Relaxed point defects in HfTiO4 (P-1)

Each is one defect in a periodic cell, named by the atoms that it adds and removes. Nearby atoms may have rearranged, and its site needn't be the most stable one. Unless it was free, the lattice is the bulk crystal's, which may come from another functional.

One interstitial Be atom (BeHf16O64Ti16, charge +1, atomic moments summing to 0.9 μB), loosely relaxed in r2SCAN:
97
Lattice="-0.5554 -1.0788 10.6382 9.4808 -0.6269 5.44 -0.9285 9.4803 5.4822" pbc="T T T"
Hf -0.119 1.372 1.235
O 1.564 0.301 1.779
O 0.909 2.36 3.059
Ti 2.104 0.835 3.671
O 0.781 -0.063 4.582
O 5.708 -0.123 4.795
O 0.444 4.957 4.804
O 3.296 1.519 5.005
O 0.702 2.379 5.783
O 5.591 2.328 5.877
O 0.36 7.39 5.9
O 3.219 3.969 6.094
Hf -0.352 0.761 6.443
Hf 4.594 0.692 6.552
Hf 4.253 5.73 6.642
Hf -0.65 5.763 6.576
Ti 1.925 3.112 7.054
Ti 6.803 3.063 7.149
O 1.055 -0.524 7.245
Ti 1.589 7.907 7.3
O 5.931 -0.567 7.436
O 0.703 4.511 7.465
O 5.578 4.472 7.533
O 3.078 1.561 7.742
O 7.923 1.559 7.841
O 2.811 6.477 7.9
O 0.616 1.796 8.326
O 5.477 1.736 8.47
O 0.327 6.804 8.482
O 5.249 6.78 8.531
Ti 1.832 0.348 8.717
O 2.643 3.808 8.783
O 7.565 3.864 8.805
O 2.448 8.89 8.791
Ti 6.623 0.254 9.101
Ti 1.453 5.278 9.175
Ti 6.299 5.262 9.223
Hf 3.976 2.561 9.688
Hf 8.903 2.584 9.673
Hf 3.739 7.604 9.705
O 0.724 -0.63 9.963
O 5.383 -0.642 10.121
O 0.159 4.39 10.127
O 5.025 4.321 10.169
O 2.855 0.864 10.387
O 7.87 0.952 10.376
O 2.683 5.999 10.459
O 7.556 5.975 10.472
Be 1.904 -0.532 11.032
O 0.394 1.86 11.14
O 5.274 1.774 11.208
O 0.11 6.819 11.181
O 5.023 6.77 11.26
O 2.936 3.397 11.423
O 2.647 8.431 11.433
O 7.805 3.387 11.455
O 7.556 8.425 11.546
Hf -0.918 5.203 11.905
Hf 4.37 0.134 11.953
Hf 3.981 5.158 11.972
Ti 1.656 2.525 12.429
Ti 1.423 7.461 12.396
Ti 6.565 2.485 12.463
Ti 6.276 7.497 12.516
O 5.661 -1.148 12.79
O 0.421 3.961 12.802
O 5.299 3.888 12.86
O 7.679 0.978 13.106
O 2.854 1.058 13.093
O 2.497 6.01 13.15
O 7.368 6.002 13.22
O 5.271 1.179 13.781
O 4.924 6.222 13.849
O 0.077 6.291 13.778
O 2.184 8.384 14.005
O 2.405 3.343 14.081
O 7.299 3.296 14.109
O 6.993 8.328 14.168
Ti 6.401 -0.312 14.429
Ti 6.029 4.722 14.517
Ti 1.163 4.776 14.468
Hf 3.759 2.064 14.935
Hf 8.635 2.027 14.992
Hf 3.431 7.092 15.01
Hf 8.286 7.02 15.079
O 4.776 3.823 15.506
O 7.631 0.395 15.704
O 2.404 5.485 15.736
O 7.259 5.401 15.803
O 4.706 6.287 16.588
O 2.233 7.99 16.737
O 7.523 2.834 16.781
O 7.221 7.846 16.827
Ti 5.999 6.914 17.855
O 7.115 5.455 18.537
O 6.779 7.79 19.492
Hf 8.074 6.492 20.4

One interstitial Be atom (BeHf32O128Ti32, charge +2), loosely relaxed in r2SCAN:
193
Lattice="9.1077 9.9322 0.284 -1.2062 8.9409 10.8013 9.2031 -1.1662 10.759" pbc="T T T"
Ti 6.795 8.57 1.875
Ti 2.301 3.325 2.076
O 5.797 4.954 2.208
O 10.435 9.995 2.342
O 3.449 1.971 2.453
O 7.898 7.065 2.548
O 0.974 2.358 3.091
O 5.458 7.287 3.182
O 3 4.359 3.446
O 7.518 9.371 3.544
Ti 2.07 0.737 3.788
Ti 6.58 5.805 3.842
Hf 4.404 3.126 4.37
Hf 8.843 8.091 4.417
Hf 3.981 8.156 4.36
Hf 8.499 13.119 4.538
O 0.469 4.938 4.718
O 5.352 4.898 4.879
O 5.003 9.904 4.927
O 3.298 1.516 5.015
O 2.949 6.516 5.044
O 9.878 9.836 5.01
O 7.819 6.483 5.129
O 7.504 11.483 5.222
O 5.605 2.301 5.878
O 5.248 7.336 5.929
O 10.133 7.287 5.981
O 8.086 3.914 6.111
O 3.233 3.951 6.089
O 9.808 12.291 6.077
O 7.766 8.922 6.206
O 12.645 8.878 6.28
Hf 4.565 0.678 6.584
Hf 4.238 5.713 6.643
Hf 9.099 5.667 6.678
Hf 8.777 10.681 6.794
Ti 6.845 3.033 7.127
Ti 1.629 8.069 7.137
Ti 6.51 8.024 7.188
Ti 11.356 8.012 7.248
Ti 6.176 13.037 7.283
Ti 11.065 12.985 7.346
O 5.573 4.436 7.531
O 10.467 4.405 7.534
O 5.258 9.449 7.591
O 15.005 9.343 7.747
O 10.13 9.416 7.66
O 9.811 14.421 7.719
O 7.968 1.539 7.798
O 2.75 6.574 7.806
O 7.628 6.534 7.874
O 12.495 6.471 7.9
O 7.298 11.548 7.962
O 12.191 11.492 8.028
O 5.528 1.735 8.44
O 0.307 6.798 8.448
O 10.064 6.727 8.549
O 5.186 6.75 8.505
O 4.86 11.757 8.583
O 2.684 3.869 8.723
O 9.741 11.717 8.654
O 7.6 3.872 8.759
O 2.371 8.885 8.798
O 7.26 8.852 8.85
O 12.123 8.789 8.925
O 6.909 13.857 8.948
Ti 6.64 0.243 9.101
Ti 1.43 5.295 9.108
Ti 11.307 5.316 9.059
Ti 6.298 5.276 9.177
Ti 6.008 10.266 9.241
Ti 10.874 10.229 9.334
Hf 8.875 2.563 9.597
Hf 3.693 7.597 9.675
Hf 8.582 7.581 9.745
Hf 3.38 12.606 9.737
Hf 13.481 7.553 9.821
Hf 8.255 12.585 9.828
Hf 13.138 12.539 9.887
Hf 7.938 17.595 9.908
O 10.047 4.289 10.183
O 5.062 4.358 10.167
O 4.742 9.354 10.241
O -0.149 9.455 10.191
O 9.613 9.321 10.312
O 4.364 14.363 10.349
O 7.924 0.954 10.362
O 2.677 5.981 10.382
O 14.507 9.281 10.392
O 9.272 14.343 10.387
O 12.43 5.913 10.478
O 7.566 5.95 10.455
O 2.367 10.994 10.463
O 7.229 10.96 10.53
O 12.128 10.91 10.599
O 6.894 15.989 10.616
Be 10.895 3.577 11.226
O 4.984 6.79 11.246
O 10.268 1.894 11.268
O 9.845 6.751 11.321
O 4.641 11.825 11.325
O 7.843 3.399 11.423
O 14.732 6.699 11.379
O 9.54 11.764 11.387
O 12.463 3.361 11.485
O 2.613 8.418 11.47
O 7.485 8.389 11.525
O 14.444 11.719 11.451
O 9.203 16.788 11.476
O 12.379 8.348 11.595
O 7.152 13.405 11.608
O 17.265 8.331 11.664
O 12.056 13.344 11.668
Hf 9.191 0.138 11.889
Hf 3.96 5.166 11.957
Hf 8.768 5.189 12.046
Hf 3.706 10.136 11.965
Hf 13.707 5.077 12.065
Hf 8.52 10.144 12.096
Hf 13.409 10.109 12.169
Hf 8.19 15.147 12.176
Ti 6.221 7.499 12.514
Ti 11.11 7.459 12.571
Ti 5.904 12.498 12.606
O 10.296 3.943 12.737
Ti 15.694 12.419 12.709
Ti 10.79 12.453 12.66
Ti 10.449 17.458 12.741
O 4.973 8.899 12.928
O 14.739 8.821 13.038
O 9.852 8.868 12.977
O 14.428 13.832 13.112
O 9.53 13.876 13.05
O 12.224 5.941 13.24
O 7.334 6.012 13.214
O 7.038 11.014 13.265
O 11.923 10.96 13.342
O 16.852 10.934 13.398
O 11.578 15.965 13.402
O 4.909 6.2 13.826
O 9.768 6.164 13.896
O 4.63 11.234 13.931
O 14.375 11.137 14.025
O 9.473 11.177 13.963
O 9.132 16.191 14.037
O 7.324 3.317 14.08
O 2.063 8.29 14.161
O 6.97 8.313 14.181
O 11.84 8.252 14.241
O 6.637 13.331 14.246
O 11.53 13.274 14.313
Ti 6.036 4.716 14.497
Ti 10.916 4.717 14.525
Ti 5.717 9.723 14.599
Ti 10.587 9.683 14.64
Ti 15.467 9.627 14.699
Ti 10.267 14.694 14.709
Hf 8.291 7.044 15.083
Hf 7.98 12.047 15.124
Hf 12.861 11.989 15.191
Hf 12.554 16.985 15.294
O 4.45 8.822 15.582
O 9.329 8.785 15.636
O 8.996 13.799 15.691
O 7.281 5.406 15.775
O 13.895 13.741 15.773
O 6.963 10.423 15.851
O 11.838 10.371 15.909
O 11.521 15.375 15.984
O 9.586 6.206 16.629
O 9.261 11.223 16.694
O 14.141 11.176 16.77
O 12.092 7.793 16.904
O 7.208 7.851 16.854
O 13.823 16.182 16.857
O 11.774 12.806 16.965
O 16.651 12.767 17.041
Hf 8.558 4.597 17.337
Hf 8.245 9.602 17.407
Hf 13.122 9.548 17.467
Hf 12.81 14.547 17.538
Ti 10.518 11.901 17.946
Ti 15.071 16.869 18.133
O 9.573 8.328 18.294
O 14.125 13.285 18.448
O 11.63 10.412 18.645
O 16.181 15.381 18.799
O 9.199 10.656 19.284
O 13.726 15.591 19.434
O 6.699 7.77 19.504
O 11.282 12.75 19.592
Ti 10.33 9.149 19.934
Ti 14.848 14.102 20.12
